Relaxed structures: amorphous Zn79In11Si10 oxide

A learned potential made each cell by melting and quenching, and DFT then relaxed it at 0 K.

A cell of the glass, with its volume free (In6O54Si4Zn37), relaxed in r2SCAN+rVV10:
101
Lattice="10.7643 0 0 0 10.7643 0 0 0 10.7643" pbc="T T T"
Zn 10.044 2.287 0.004
O 9.046 6.699 0.253
O 0.058 9.331 0.253
O 6.362 5.118 0.525
In 4.43 4.159 0.657
Zn 1.449 7.963 0.669
O 3.74 6.138 0.772
Zn 5.595 6.888 0.989
O 7.823 9.717 1.155
Si 4.869 1.199 1.329
O 3.236 1.471 1.333
O 5.673 2.598 1.269
O 10.655 1.084 1.44
O 2.714 9.242 1.379
O 8.947 3.422 1.456
In 10.308 5.046 1.464
Zn 9.671 10.219 1.648
Zn 1.691 0.063 1.665
Zn 7.151 3.805 1.86
O 1.026 6.544 1.929
Zn 8.411 7.622 1.915
Zn 2.765 5.955 2.494
O 5.382 0.32 2.551
O 3.485 4.132 2.622
O 6.542 7.42 2.565
Zn 6.551 9.53 2.601
Zn 9.882 2.249 2.809
O 0.544 3.683 3.015
In 2.298 2.471 3.15
O 9.297 6.094 3.091
O 9.518 8.96 3.119
Zn 0.001 7.407 3.329
O 1.471 0.593 3.533
O 6.521 4.437 3.595
Zn 7.537 6.074 4.056
O 3.647 6.366 4.241
Zn 5.129 7.527 4.181
O 5.671 9.312 4.318
O 8.976 2.654 4.442
Zn 5.041 0.425 4.522
O 3.979 2.15 4.486
In 4.6 4.236 4.52
Zn 10.232 4.422 4.528
Zn 2 9.863 4.534
O 0.971 8.278 4.729
Zn 10.009 9.446 4.929
Zn 7.507 3.66 5.255
O 1.011 5.222 5.514
Zn 2.166 6.846 5.46
O 6.535 7.005 5.547
O 8.779 5.163 5.593
O 6.761 0.58 5.684
Zn 8.548 1.231 5.668
O 3.347 10.352 5.738
Zn 6.745 9.155 5.913
Zn 2.927 1.464 6.035
O 1.289 2.554 6
O 10.134 0.162 6.183
O 5.944 4.177 6.236
O 8.668 8.681 6.183
O 3.3 4.259 6.311
Si 1.698 4.093 6.461
In 8.791 6.739 6.837
Zn 5.914 6.069 7.078
O 2.345 7.73 7.193
Zn 0.077 1.674 7.31
Zn 5.883 0.77 7.384
O 8.944 2.258 7.366
Zn 3.561 9.424 7.436
O 5.562 9.54 7.536
O 4.107 1.613 7.558
Zn 9.343 9.877 7.634
In 4.703 3.61 7.89
O 1.245 4.194 8.007
O 10.587 6.608 7.986
Si 1.081 7.661 8.244
O 0.288 9.086 8.315
O 6.481 2.413 8.422
O 7.391 6.77 8.367
O 4.759 5.589 8.502
Si 8.069 2.653 8.679
Zn 10.41 4.877 8.91
Zn 6.5 8.47 8.85
O 8.548 4.192 9.02
O 8.158 9.564 9.119
O 0.668 1.487 9.176
O 2.954 10.158 9.209
Zn 3.782 1.138 9.419
Zn 1.738 3.108 9.589
Zn 3.699 6.695 9.597
O 1.815 7.239 9.644
Zn 1.028 10.397 9.616
O 3.636 3.116 9.783
O 8.414 1.644 9.927
Zn 7.619 5.647 9.963
Zn 9.339 8.408 10.145
O 5.194 8.037 10.209
Zn 7.323 0.116 10.432
O 0.323 4.033 10.56
O 5.245 0.37 10.681
Zn 4.004 9.425 10.761

A cell of the glass, with its volume free (In4O52Si5Zn36), relaxed in r2SCAN+rVV10:
97
Lattice="10.6444 0 0 0 10.6444 0 0 0 10.6444" pbc="T T T"
O 2.291 0.642 0.124
Zn 6.333 2.826 0.157
Zn 3.696 4.797 0.462
O 3.268 6.811 0.494
Zn 6.933 5.783 0.621
Zn 7.81 8.781 0.55
O 9.517 8 0.68
Zn 4.768 8.087 0.765
O 5.562 4.453 0.91
O 10.193 0.258 1.095
Zn 0.973 1.667 1.092
O 10.594 3.287 1.202
O 8.615 5.098 1.338
O 5.034 10.097 1.343
O 6.556 7.542 1.453
O 2.709 3.462 1.636
Zn 3.129 10.449 1.655
Zn 9.71 6.572 1.852
O 6.688 2.268 2.143
In 8.672 3.086 2.242
Zn 1.039 4.519 2.201
Zn 2.491 7.113 2.334
O 8.069 9.839 2.3
Zn 6.311 0.46 2.506
Si 9.551 10.548 2.536
O 2.065 1.134 2.775
Zn 5.464 3.696 2.756
O 0.719 6.311 2.801
O 2.87 8.918 2.867
Si 2.672 2.616 3.029
O 3.739 5.769 2.982
O 9.24 1.306 3.331
In 7.136 8.295 3.476
O 10.444 9.71 3.602
O 4.136 2.58 3.729
O 1.567 3.479 3.916
O 8.982 4.05 4.049
O 6.022 5.033 4.06
O 6.075 10.082 4.123
Si 4.747 6.043 4.204
Zn 1.599 9.756 4.202
O 5.325 7.572 4.314
Zn 4.289 9.309 4.26
O 8.615 7.105 4.416
Zn 0.01 6.747 4.66
Zn 7.782 5.232 4.86
Zn 10.456 3.457 5.039
Zn 9.695 0.428 5.116
O 3.059 10.543 5.191
Zn 2.338 4.621 5.335
Zn 3.865 1.795 5.493
O 1.28 8.073 5.515
O 3.876 5.779 5.565
O 0.476 5.206 5.832
O 8.465 9.806 5.817
Zn 6.677 0.049 5.882
O 10.611 1.82 6.04
Zn 8.173 7.707 6.343
Zn 2.859 7.222 6.4
O 2.923 3.189 6.528
O 5.145 0.933 6.655
O 7.597 5.815 6.716
O 4.075 8.528 7.129
Zn 3.564 10.391 7.106
Zn 0.574 8.438 7.208
Zn 1.425 2.24 7.343
O 7.72 1.333 7.391
O 6.668 8.79 7.366
Zn 9.413 2.096 7.668
O 5.806 4.078 7.778
Zn 0.701 5.128 7.806
O 9.424 8.115 7.827
Zn 6.04 2.161 7.891
Zn 3.807 4.471 7.851
O 2.472 6.005 7.859
Si 6.714 5.411 8.028
In 8.396 9.994 8.015
Si 5.349 8.162 8.084
O 2.425 0.825 8.161
O 5.541 6.556 8.271
O 10.592 3.398 8.379
O 10.083 0.432 8.77
O 1.251 8.529 9.003
O 7.647 5.363 9.372
Zn 1.225 10.428 9.364
O 3.152 3.835 9.538
O 5.053 8.792 9.549
O 0.261 5.848 9.638
Zn 2.191 6.871 9.564
Zn 10.11 7.618 9.6
O 5.273 1.695 9.664
Zn 3.281 1.956 9.656
O 7.579 10.209 9.972
In 9.558 4.299 10.11
Zn 5.633 10.553 10.149
Zn 8.991 0.915 10.354
O 8.269 2.664 10.547

A cell of the glass, with its volume free (In6O53Si4Zn36), relaxed in r2SCAN+rVV10:
99
Lattice="10.7316 0 0 0 10.7316 0 0 0 10.7316" pbc="T T T"
Zn 7.861 8.464 0.133
O 3.871 6.823 0.21
Zn 2.903 10.057 0.401
Zn 8.067 1.365 0.521
O 2.363 1.172 0.647
Zn 9.659 6.365 0.648
O 9.929 1.976 0.988
Zn 4.118 2.128 1.004
O 7.701 10.298 1.023
O 3.608 4.007 1.082
O 0.88 6.359 1.131
Si 7.202 4.416 1.411
Zn 5.838 9.891 1.407
O 10.697 9.865 1.595
O 8.766 4.817 1.707
O 7.221 2.793 1.815
Zn 1.865 4.767 1.841
O 8.597 7.667 1.862
In 0.768 1.091 2.031
Zn 4.061 7.398 2.097
O 4.946 0.777 2.175
In 0.991 8.148 2.183
O 2.866 9.055 2.199
O 6.269 5.277 2.429
Zn 8.916 9.573 2.463
O 5.659 8.334 2.558
In 9.485 3.156 2.794
O 0.879 3.343 2.774
Zn 4.464 4.683 2.77
Zn 7.074 7.058 2.926
O 3.029 5.979 3.012
Zn 6.169 1.911 3.198
In 3.644 10.51 3.494
O 9.37 1.167 3.573
O 1.937 0.862 3.715
O 4.693 3.02 3.798
O 0.457 7.745 4.11
Zn 1.831 2.643 4.423
O 8.418 9.652 4.366
Zn 9.887 6.425 4.461
O 8.026 6.474 4.624
O 6.936 1.14 4.745
Si 8.464 0.525 4.775
Zn 2.181 5.785 4.766
O 8.994 3.662 4.865
Si 4.44 3.603 5.317
O 2.878 4.043 5.296
O 0.334 5.12 5.255
O 4.32 10.154 5.332
O 5.406 4.887 5.516
Zn 7.817 8.211 5.553
Zn 1.364 8.518 5.588
O 2.811 7.245 5.837
O 0.568 2.465 5.913
Si 10.328 3.769 5.89
In 7.434 4.773 5.885
Zn 5.488 0.728 6.08
Zn 4.351 8.449 6.167
O 8.937 0.697 6.329
O 4.578 2.428 6.428
O 6.159 7.991 6.536
O 1.099 9.898 6.765
O 8.809 8.541 7.253
Zn 9.963 10.044 7.335
Zn 1.237 1.272 7.371
O 6.974 3.281 7.412
O 9.74 4.052 7.351
Zn 3.138 6.385 7.632
Zn 7.823 1.531 7.703
O 7.743 5.879 7.659
O 6.313 0.225 7.808
Zn 5.99 6.607 7.953
Zn 6.999 9.169 7.95
Zn 5.121 3.371 8.098
O 3.807 8.249 8.117
O 2.904 0.62 8.3
Zn 2.301 9.489 8.297
O 4.629 5.28 8.446
Zn 9.132 7.032 8.504
Zn 0.427 4.664 8.65
O 1.526 6.166 8.577
O 10.557 0.272 8.923
O 1.051 2.857 8.901
Zn 4.789 0.523 8.982
In 8.066 4.218 8.991
O 8.336 2.164 9.503
O 6.636 7.961 9.464
Zn 2.618 2.11 9.598
O 4.588 2.384 9.729
O 9.622 5.369 9.704
Zn 10.304 2.001 9.776
Zn 4.726 8.177 9.835
O 9.587 8.059 10.078
O 1.749 8.891 10.137
Zn 1.972 6.933 10.243
Zn 10.655 9.628 10.251
Zn 4.603 5.042 10.432
O 4.737 10.012 10.508
O 6.664 4.656 10.625

A cell of the glass, with its volume free (In4O52Si5Zn36), relaxed in r2SCAN+rVV10:
97
Lattice="10.6505 0 0 0 10.6505 0 0 0 10.6505" pbc="T T T"
Zn 7.777 9.525 0.107
O 9.232 0.022 0.223
Zn 3.994 3.402 0.21
Zn 2.627 9.425 0.678
O 7.697 4.796 0.841
Zn 5.663 0.788 0.87
O 9.541 3.023 0.939
O 4.096 8.159 0.903
Zn 0.313 7.26 1.06
O 3.654 0.353 1.226
Zn 4.496 6.235 1.278
Zn 7.846 6.71 1.299
Zn 0.003 0.331 1.385
O 0.902 9.115 1.376
O 1.092 5.396 1.632
O 1.316 1.776 1.717
O 3.747 2.772 2.092
Zn 5.5 8.714 2.14
O 6.585 10.34 2.093
Si 2.858 1.405 2.171
O 6.168 6.828 2.221
Zn 0.434 3.64 2.274
O 9.457 7.261 2.257
Zn 8.135 3.615 2.363
O 3.73 5.779 3.053
Zn 1.943 6.405 3.077
O 10.429 0.181 3.374
Zn 0.335 8.927 3.358
Zn 3.471 3.92 3.639
O 9.558 4.257 3.556
O 2.73 0.711 3.67
O 7.405 2.582 3.762
O 2.062 8.246 3.904
Zn 6.133 10.614 3.969
O 1.629 3.306 4.127
In 9.497 6.306 4.116
O 5.154 8.779 4.109
Zn 0.953 1.49 4.212
In 5.44 6.381 4.203
Zn 3.383 9.601 4.186
O 5.262 4.185 4.475
Zn 9.038 10.595 4.542
O 5.265 1.567 4.76
Si 6.195 2.912 4.825
O 0.871 6.097 4.759
O 9.643 8.394 4.881
O 7.485 6.402 5.01
Zn 8.893 3.153 5.141
O 7.438 10.201 5.326
Zn 0.877 4.356 5.551
Zn 2.283 7.19 5.603
Zn 7.679 8.26 5.644
O 9.943 1.56 5.664
O 4.159 6.62 5.892
O 7.009 3.189 6.229
O 3.579 9.941 6.189
Zn 4.168 1.193 6.253
O 9.643 4.46 6.395
Zn 7.982 5.406 6.72
Zn 10.36 8.262 6.7
Zn 4.662 8.391 6.664
O 0.105 10.243 7.112
Si 9.905 0.983 7.212
O 1.576 8.043 7.203
O 6.497 8.533 7.245
O 1.631 4.238 7.349
Zn 6.848 10.46 7.279
O 2.659 1.686 7.423
O 8.982 7.16 7.521
Zn 4.663 5.663 7.596
In 2.08 10.177 7.618
O 5.528 1.142 7.667
O 8.459 0.63 7.833
O 4.201 3.782 7.799
Si 2.671 3.21 8.086
Zn 10.441 3.911 8.095
O 6.574 5.37 8.063
O 10.519 1.987 8.33
In 6.213 3.087 8.298
O 4.204 7.385 8.447
Zn 7.148 7.246 8.552
Zn 2.374 7.337 8.834
Zn 4.528 0.595 9.236
Zn 9.755 6.83 9.252
O 3.103 9.9 9.375
O 7.957 2.998 9.473
O 9.74 4.888 9.628
Zn 9.026 1.382 9.659
O 2.28 3.248 9.669
Zn 4.84 8.547 9.798
O 0.949 6.825 9.904
O 6.062 9.988 9.973
O 5.291 2.164 10.202
O 8.098 7.64 10.22
Si 8.733 3.981 10.528
Zn 1.858 5.04 10.52
O 3.817 5.264 10.508

A cell of the glass, with its volume free (In6O56Si5Zn37), relaxed in r2SCAN+rVV10:
104
Lattice="10.7623 0 0 0 10.7623 0 0 0 10.7623" pbc="T T T"
Zn 4.705 6.433 0.047
Zn 2.708 1.204 0.179
O 7.323 1.709 0.172
Zn 7.508 4.952 0.344
O 2.769 5.97 0.48
O 10.405 7.477 0.458
O 4.546 0.472 0.608
Zn 10.355 0.464 0.639
Zn 5.546 9.151 0.841
O 5.736 4.986 0.996
O 8.231 6.431 1.471
O 2.308 8.779 1.5
O 1.269 0.764 1.576
O 8.394 3.678 1.57
Si 7.873 2.161 1.67
Zn 2.43 4.511 1.704
O 5.096 7.532 1.743
O 0.461 3.961 1.804
Si 9.572 7.3 1.841
O 9.134 1.194 2.061
Zn 3.25 7.229 2.14
O 3.68 3.1 2.334
O 9.075 8.787 2.339
Zn 5.284 0.645 2.399
O 6.71 10.057 2.368
Zn 6.516 6.537 2.503
Zn 0.61 2.256 2.605
Zn 5.41 3.98 2.569
O 6.58 2.176 2.744
Zn 9.563 4.627 2.795
O 10.385 6.473 2.968
In 2.005 10.079 3.017
O 2.869 5.729 3.32
Si 7.784 9.24 3.3
O 3.665 0.824 3.59
Si 3.286 2.443 3.759
Zn 1.263 6.585 3.949
O 7.147 7.864 3.89
Zn 9.466 0.776 3.963
O 6.038 5.236 3.991
O 1.725 2.589 4.162
O 0.513 0.172 4.324
O 1.529 8.479 4.41
O 4.361 9.042 4.434
O 8.584 5.08 4.485
O 8.415 10.058 4.557
O 8.889 2.388 4.709
Zn 6.992 2.225 4.789
O 4.157 3.235 4.882
Zn 3.242 5.065 5.228
Si 7.126 5.065 5.212
Zn 10.648 9.317 5.274
In 5.696 7.77 5.403
Zn 4.44 10.665 5.359
Zn 10.029 5.811 5.548
O 1.237 5.488 5.649
Zn 2.956 8.234 5.612
Zn 1.37 1.311 5.687
O 5.878 1.097 5.865
O 9.982 7.691 6.021
O 4.006 6.633 6.088
O 6.716 3.78 6.162
O 7.001 6.289 6.325
O 3.125 0.878 6.494
Zn 9.313 2.72 6.521
In 4.482 2.49 6.86
Zn 8.271 7.765 6.898
O 6.783 8.993 6.892
Zn 7.181 0.251 7.049
O 9.724 4.54 7.03
O 0.464 2.173 7.127
O 0.571 9.909 7.156
O 3.84 8.967 7.3
O 3.096 4.052 7.387
In 1.057 4.21 7.383
O 8.625 1.338 7.801
Zn 0.246 8.011 7.763
Zn 2.516 10.273 7.79
Zn 3.494 6.956 8.038
Zn 6.265 4.692 8.108
In 10.654 0.621 8.524
O 9.261 7.348 8.536
In 5.566 9.016 8.633
O 5.251 2.982 8.747
Zn 9.393 5.446 8.719
O 6.157 0.245 8.777
O 1.79 7.608 8.838
O 4.819 5.786 8.919
O 7.842 4.426 9.292
O 0.444 4.962 9.334
Zn 8.448 2.58 9.371
Zn 3.664 4.147 9.363
O 1.88 0 9.557
Zn 5.402 1.57 10.028
O 9.555 10.189 9.995
Zn 7.666 10.681 10.047
O 10.216 2.059 10.075
O 4.288 8.401 10.093
Zn 8.933 8.295 10.156
O 7.048 8.815 10.266
Zn 2.449 9.014 10.34
Zn 1.149 6.502 10.366
O 2.545 3.086 10.501
Zn 0.62 3.489 10.605

A cell of the glass, with its volume free (In4O53Si5Zn37), relaxed in r2SCAN+rVV10:
99
Lattice="10.7067 0 0 0 10.7067 0 0 0 10.7067" pbc="T T T"
Si 1.176 1.621 0.029
O 6.802 5.266 0.003
Zn 7.755 0.458 0.106
O 10.021 5.8 0.223
O -0.001 2.744 0.294
Zn 6.839 3.386 0.506
O 0.62 0.161 0.564
In 4.256 0.47 0.648
O 2.594 2.046 0.676
Zn 2.831 7.977 0.942
O 6.125 10.195 1.037
O 5.254 2.515 1.149
O 3.874 6.462 1.265
Zn 9.355 7.62 1.329
Zn 10.237 4.257 1.413
O 8.584 0.62 1.798
O 7.386 7.497 1.823
O 8.313 3.931 1.861
Zn 7.036 5.597 1.957
In 10.402 10.477 2.43
O 4.138 0.292 2.74
O 2.562 8.763 2.709
O 10.295 8.406 2.814
Zn 6.74 10.486 2.804
Zn 5.1 2.775 3.006
O 5.7 4.841 3.057
Zn 4.124 6.164 3.108
In 8.335 2.386 3.198
O 10.66 4.809 3.197
O 1.532 0.324 3.361
Si 2.932 10.18 3.408
Zn 6.728 7.77 3.728
O 6.605 1.428 3.812
Zn 1.281 7.819 3.811
O 2.197 6.082 4.032
O 9.817 1.18 4.1
O 7.814 9.407 4.064
O 4.966 7.419 4.274
Si 1.118 4.915 4.368
Zn 9.15 5.136 4.436
Zn 0.936 1.752 4.526
O 1.821 3.463 4.505
O 8.155 6.697 4.717
O 4.81 3.171 4.844
Zn 6.144 4.663 4.941
Zn 9.336 8.263 4.9
O 8.044 3.654 4.974
O 3.265 9.826 4.973
Zn 8.47 0.154 5.068
O 0.508 8.458 5.531
Zn 5.989 1.795 5.702
O 0.177 5.315 5.677
Zn 3.27 3.12 5.825
Zn 4.484 7.18 6.101
O 1.344 1.189 6.293
Si 4.048 10.114 6.36
O 4.432 0.967 6.526
O 5.796 5.767 6.496
O 7.683 0.799 6.598
Zn 7.455 6.768 6.632
O 5.291 9.099 6.636
Zn 1.011 10.108 6.616
Zn 8.245 2.761 6.748
O 8.392 8.437 6.884
Zn 1.217 7.541 7.151
Zn 7.028 9.754 7.339
O 6.421 2.9 7.392
Zn 9.929 5.144 7.374
O 2.612 3.376 7.54
O 3.041 6.956 7.468
Zn 0.864 2.534 7.563
O 2.97 9.86 7.571
O 9.827 3.217 7.79
O 8.087 5.454 7.992
Zn 3.136 1.312 8.144
Zn 6.093 4.646 8.097
O 0.426 9.241 8.229
Zn 2.926 5.149 8.334
O 0.014 6.569 8.474
Zn 9.442 8.455 8.498
Zn 6.289 1.445 8.673
Zn 3.856 8.494 8.745
O 1.343 1.364 9.133
O 7.052 10.273 9.211
O 4.543 4.55 9.287
O 5.383 7.544 9.387
O 4.525 1.406 9.467
Zn 9.419 2.773 9.588
Zn 8.301 6.042 9.803
O 1.733 5.147 9.881
Zn 1.316 9.604 9.875
O 7.691 2.211 9.952
Si 0.638 6.292 10.01
O 8.641 7.998 10.185
Zn 3.943 3.145 10.423
O 3.236 9.49 10.428
Zn 4.933 5.986 10.522
In 6.643 8.541 10.625
O 1.079 7.708 10.685
